Relaxed structures from a DFT study of an interstitial N2 molecule in amorphous Ga-Zn oxide (Ga:Zn = 5:1)

They can include metastable forms and reference structures, such as a clean host or a free molecule. Learned potentials proposed many of the starting structures, and made any amorphous part.

A periodic cell (Ga60N2O102Zn12), relaxed in r2SCAN:
176
Lattice="12.7669 0 0 0 12.7669 0 0 0 12.7669" pbc="T T T"
O 5.448 11.533 0.006
Ga 3.673 7.034 0.125
O 12.225 12.142 0.076
O 10.921 3.928 0.154
O 0.762 5.191 0.197
O 7.598 0.5 0.277
O 11.985 9.196 0.265
O 0.532 2.197 0.355
Ga 5.865 9.802 0.35
Ga 11.781 1.091 0.544
Ga 1.19 8.96 0.521
Ga 7.092 2.249 0.661
Ga 1.266 11.781 0.662
O 2.688 0.259 0.759
Zn 10.93 10.845 0.79
O 10.577 6.53 0.91
O 4.614 8.555 0.946
O 5.875 4.011 1.008
O 7.551 9.779 1.165
O 2.814 3.083 1.253
O 8.084 6.028 1.336
Zn 4.466 12.576 1.296
Zn 8.264 11.805 1.372
O 3.015 6.076 1.572
Ga 1.726 1.596 1.724
Ga 11.469 8.006 1.723
O 0.558 7.652 1.794
O 1.635 10.274 1.831
Ga 4.513 3.073 1.881
Ga 11.199 3.629 1.946
Ga 1.08 5.879 1.948
O 5.396 1.456 2.03
O 0.607 0.092 2.172
O 11.082 1.799 2.163
Ga 6.659 5.284 2.221
O 10.146 9.353 2.205
O 7.964 2.23 2.38
O 12.708 4.368 2.625
Ga 9.644 6.159 2.611
O 10.061 11.957 2.592
Ga 8.143 8.882 2.696
O 5.327 6.431 2.833
Ga 4.853 8.206 2.759
O 9.836 4.363 2.949
O 4.383 11.225 2.858
O 7.156 12.124 3.019
Ga 6.808 1.12 3.286
Ga 3.643 5.629 3.349
O 11.239 7.023 3.337
Ga 2.744 10.428 3.278
O 6.299 9.107 3.393
O 4.294 3.873 3.55
Ga 10.391 0.753 3.563
O 1.411 2.085 3.616
O 8.494 7.26 3.587
O 1.762 5.537 3.701
O 3.375 8.732 3.75
Ga 5.996 10.895 3.715
O 7.005 4.323 3.76
Ga 10.255 10.514 3.798
Ga 0.825 0.295 3.941
N 3.622 0.873 3.869
Ga 8.611 3.325 3.912
Ga 0.718 3.751 4.232
O 8.653 9.668 4.408
O 1.785 11.563 4.535
O 11.915 0.411 4.631
O 9.151 1.601 4.646
O 11.744 9.786 4.684
N 3.921 0.477 4.843
Ga 11.835 7.913 4.799
O 6.277 1.806 4.925
Ga 5.577 3.598 4.895
O 3.738 6.303 5.147
O 11.94 3.131 5.241
Ga 8.728 7.99 5.389
O 10.018 11.562 5.443
O 6.525 11.099 5.48
O 9.052 4.098 5.612
Ga 1.898 6.154 5.597
O 0.522 7.361 5.688
Zn 3.739 8.378 5.683
O 1.579 4.328 5.862
O 10.437 7.506 5.991
O 3.756 10.332 6.065
Ga 8.369 10.986 6.098
Ga 12.127 1.432 6.197
O 4.174 2.659 6.288
O 7.473 7.064 6.323
Ga 11.675 10.915 6.299
Ga 2.136 11.131 6.349
Ga 10.642 3.764 6.37
O 6.124 4.46 6.403
Zn 5.146 6.05 6.564
Zn 8.611 1.391 6.679
Ga 5.575 1.537 6.728
O 1.174 1.633 6.692
Zn 7.924 5.215 6.658
Ga 2.442 2.991 6.829
O 0.713 10.064 6.795
Ga 5.279 10.994 6.804
O 8.414 9.341 7.042
O 5.061 7.954 7.056
O 2.511 7.558 7.161
O 12.239 12.519 7.159
O 10.573 2.006 7.271
O 8.146 12.332 7.39
O 5.102 12.697 7.488
O 10.969 5.005 7.647
Ga 10.99 6.847 7.64
Ga 0.906 8.399 7.602
Ga 6.789 8.366 7.603
O 7.023 2.111 7.664
O 2.486 12.314 7.695
O 10.931 10.26 7.858
O 6.062 10.121 8.216
Ga 0.926 0.33 8.268
O 12.516 7.304 8.409
O 2.462 3.664 8.519
O 4.646 5.733 8.466
Zn 6.515 3.748 8.593
O 8.073 4.88 8.589
Ga 3.709 7.34 8.595
Ga 9.551 9.34 8.713
O 9.702 7.466 8.842
Ga 3.964 12.513 8.986
Ga 10.977 1.544 9.132
Ga 7.512 11.904 9.068
O 0.047 1.665 9.222
O 7.061 7.58 9.239
Ga 11.613 11.159 9.375
Zn 10.889 4.512 9.482
O 1.466 8.845 9.499
Ga 3.563 4.718 9.579
Ga 8.421 6.311 9.647
O 0.586 11.662 9.569
Zn 1.042 3.251 9.712
O 8.391 10.384 9.69
O 3.364 1.206 9.78
O 2.511 6.263 9.791
O 3.517 10.892 9.778
O 10.558 12.634 9.787
O 10.014 2.844 9.946
O 4.486 8.334 9.935
Ga 5.203 10.065 9.941
O 5.792 11.932 10.011
O 5.209 3.752 10.161
O 10.932 9.722 10.27
Ga 1.806 10.464 10.291
O 7.917 0.331 10.46
O 12.525 4.372 10.513
Ga 1.239 7.302 10.538
Ga 5.96 7.426 10.765
Ga 4.202 2.304 10.91
O 9.927 5.434 11.068
O 2.741 3.533 11.171
O 7.439 6.204 11.308
O 12.323 7.05 11.295
O 6.346 9.256 11.394
Ga 9.468 12.755 11.368
Ga 11.156 8.444 11.491
Zn 8.399 9.757 11.559
Ga 6.376 0.056 11.651
Ga 9.664 3.138 11.749
Zn 6.273 4.606 11.765
O 4.921 6.258 11.826
O 9.378 8.129 11.867
Ga 11.868 5.313 11.984
O 5.43 1.63 12.067
O 1.578 10.461 12.097
O 10.286 1.388 12.239
O 7.901 3.373 12.19
O 2.16 7.804 12.175
O 9.363 11.26 12.449
Ga 8.987 6.4 12.472
Ga 1.641 3.639 12.63

A periodic cell (Ga60N2O102Zn12), relaxed in HSE06:
176
Lattice="12.7669 0 0 0 12.7669 0 0 0 12.7669" pbc="T T T"
O 5.469 11.537 0.008
Ga 3.698 7.051 0.145
O 12.229 12.163 0.098
O 10.968 3.903 0.184
O 0.78 5.179 0.214
O 7.612 0.507 0.258
O 11.985 9.191 0.269
Ga 5.883 9.805 0.344
O 0.55 2.187 0.357
Ga 11.777 1.118 0.522
Ga 1.188 8.965 0.536
Ga 7.117 2.255 0.648
Ga 1.267 11.783 0.668
O 2.69 0.254 0.757
Zn 10.936 10.853 0.786
O 10.571 6.54 0.922
O 5.881 4.015 1.005
O 4.636 8.567 0.957
O 7.566 9.78 1.152
O 2.824 3.069 1.258
O 8.084 6.017 1.316
Zn 4.467 12.569 1.293
Zn 8.264 11.813 1.371
O 3.029 6.089 1.576
Ga 1.73 1.584 1.728
Ga 11.466 8.007 1.727
O 0.553 7.649 1.793
O 1.648 10.275 1.834
Ga 4.524 3.074 1.871
O 5.396 1.457 2.018
Ga 11.208 3.623 1.971
Ga 1.09 5.883 1.951
O 0.635 0.078 2.185
O 11.093 1.792 2.164
Ga 6.663 5.285 2.215
O 10.154 9.362 2.212
O 7.959 2.232 2.374
O 12.709 4.37 2.649
Ga 9.645 6.159 2.598
O 10.058 11.954 2.608
Ga 8.161 8.894 2.685
O 5.335 6.437 2.834
Ga 4.87 8.213 2.766
O 9.837 4.367 2.949
O 4.384 11.236 2.872
O 7.149 12.134 3.013
Ga 6.8 1.127 3.272
Ga 3.652 5.634 3.346
O 11.232 7.036 3.342
Ga 2.751 10.433 3.283
O 6.315 9.125 3.37
O 4.313 3.884 3.533
Ga 10.396 0.752 3.56
O 1.408 2.072 3.618
O 8.495 7.266 3.561
O 7.015 4.319 3.748
O 1.776 5.531 3.687
Ga 6.001 10.902 3.711
O 3.397 8.746 3.751
Ga 10.256 10.515 3.81
Ga 0.822 0.286 3.948
N 3.626 0.883 3.873
Ga 8.618 3.323 3.906
Ga 0.711 3.727 4.237
O 8.657 9.661 4.406
O 1.789 11.56 4.545
O 11.914 0.417 4.632
O 9.153 1.602 4.635
O 11.737 9.783 4.7
N 3.904 0.466 4.837
Ga 11.836 7.912 4.804
O 6.264 1.803 4.912
Ga 5.585 3.592 4.873
O 3.714 6.311 5.142
O 11.939 3.127 5.26
Ga 8.726 7.984 5.364
O 6.524 11.094 5.476
O 10.012 11.548 5.455
O 9.056 4.087 5.61
Ga 1.88 6.139 5.563
O 0.524 7.349 5.679
Zn 3.718 8.383 5.694
O 1.578 4.317 5.845
O 10.427 7.507 5.982
O 3.748 10.337 6.076
Ga 8.364 10.981 6.107
Ga 12.123 1.428 6.202
O 4.158 2.652 6.283
O 7.482 7.071 6.311
Ga 11.664 10.903 6.316
Ga 10.636 3.755 6.382
O 6.101 4.464 6.376
Ga 2.125 11.123 6.357
Zn 7.896 5.207 6.62
Zn 5.106 6.039 6.561
Zn 8.605 1.385 6.682
Ga 5.555 1.539 6.718
O 1.162 1.631 6.704
Ga 2.432 2.985 6.83
O 0.705 10.056 6.805
Ga 5.272 11.005 6.795
O 5.057 7.946 7.04
O 8.403 9.342 7.044
O 12.236 12.511 7.149
O 2.506 7.576 7.181
O 10.571 2 7.278
O 8.127 12.326 7.393
O 5.077 12.7 7.477
O 7.004 2.11 7.643
O 10.96 5.006 7.647
Ga 10.968 6.844 7.626
Ga 0.905 8.401 7.627
Ga 6.774 8.375 7.575
O 2.466 12.301 7.707
O 10.911 10.275 7.876
O 6.043 10.121 8.202
Ga 0.904 0.309 8.269
O 12.474 7.336 8.393
O 2.45 3.664 8.516
O 4.623 5.731 8.455
Zn 6.512 3.73 8.595
O 8.05 4.882 8.561
Ga 3.708 7.342 8.598
Ga 9.541 9.333 8.712
O 9.679 7.454 8.839
Ga 3.951 12.511 8.982
Ga 10.973 1.543 9.143
Ga 7.512 11.892 9.074
O 0.042 1.644 9.227
O 7.019 7.594 9.215
Ga 11.587 11.156 9.403
Zn 10.926 4.521 9.488
O 1.453 8.838 9.526
Ga 3.55 4.714 9.566
Ga 8.354 6.332 9.579
O 0.565 11.644 9.571
Zn 1.055 3.212 9.73
O 8.383 10.371 9.689
O 3.385 1.21 9.777
O 2.524 6.265 9.814
O 3.508 10.9 9.794
O 10.548 12.641 9.807
O 10.033 2.86 9.943
O 4.482 8.34 9.931
Ga 5.197 10.068 9.929
O 5.791 11.925 10.004
O 5.2 3.765 10.158
O 10.921 9.705 10.276
Ga 1.796 10.466 10.299
O 7.907 0.322 10.456
O 12.552 4.362 10.523
Ga 1.271 7.306 10.583
Ga 5.959 7.447 10.768
Ga 4.211 2.31 10.905
O 9.975 5.365 11.141
O 2.74 3.519 11.175
O 7.466 6.209 11.265
O 12.345 7.039 11.307
Ga 9.449 0.021 11.388
O 6.344 9.261 11.388
Ga 11.172 8.428 11.493
Ga 6.372 0.06 11.643
Zn 8.43 9.755 11.562
Ga 9.688 3.202 11.743
Zn 6.288 4.617 11.764
O 4.957 6.29 11.852
O 9.395 8.113 11.86
Ga 11.89 5.291 11.994
O 5.444 1.639 12.05
O 1.562 10.462 12.103
O 10.287 1.421 12.226
O 7.915 3.387 12.188
O 2.18 7.817 12.204
O 9.371 11.276 12.448
Ga 9 6.389 12.458
Ga 1.656 3.63 12.642
